Na3LiBr3Cl (R3m)

Na3LiBr3Cl was derived from Na3LiI4 (P-43m; itself a randomly generated crystal) by replacing I by Br, then replacing 25% of the Br by Cl in an ordered pattern.

How was it computed?
The geometry is from PBE (VASP, 520 eV cutoff) under symmetry constraints. Values from the machine-learned potential PET-OMat-S follow a separate relaxation.

Computing times, on virtual CPUs of a shared server
Method | k-points | One run
PBE (VASP) | 4×4×4 | 70 s on 1 CPU
PET-OMat-S | n/a | under 1 s on 1 CPU
One run is the wall time to compute the 8-atom cell from scratch, at fixed geometry with those k-points, plus any analysis of its bands, orbitals and charges, which differs between methods.

The formation energy's elemental references include the Br2 molecule.

Where are the atoms?
The crystal is trigonal (R3m). Its primitive cell in extended XYZ format, in Å:
8
Lattice="-6.3399 -0.0363 -0.0363 0.0363 -0.0363 6.3399 0.0363 6.3399 -0.0363" pbc="T T T"
Li -3.072 3.072 3.072
Na -0.046 3.134 0.046
Na -3.134 0.046 0.046
Na -0.046 0.046 3.134
Cl -1.673 1.673 1.673
Br -4.597 4.597 1.637
Br -4.597 1.637 4.597
Br -1.637 4.597 4.597

Na has 3 Br at 2.85 to 2.86 and 1 Cl at 2.73 Å; Li has 3 Br at 2.59 and 1 Cl at 2.42 Å.

What does the calculation predict?
Property | PBE | PET-OMat-S
Band gap (eV) | 4.27 | n/a
Formation energy (eV/atom) | −1.641 | −1.701
Volume per atom (Å³) | 31.85 | 31.87
Mean static permittivity | 4.3 | n/a
Bulk modulus (GPa) | 16 | 16
Harmonic-mean electron mass (m_e) | 0.431 | n/a
Long-wavelength refractive index | 1.53 | n/a
Shear modulus (GPa) | 3 | 4
Debye temperature from elasticity (K) | 131 | 135

In PBE the gap is direct; the valence edge is mainly Br p; the conduction edge is mainly Na s and Br s.

What is known of its stability?
At 0 K, PBE finds no imaginary vibration at the zone centre.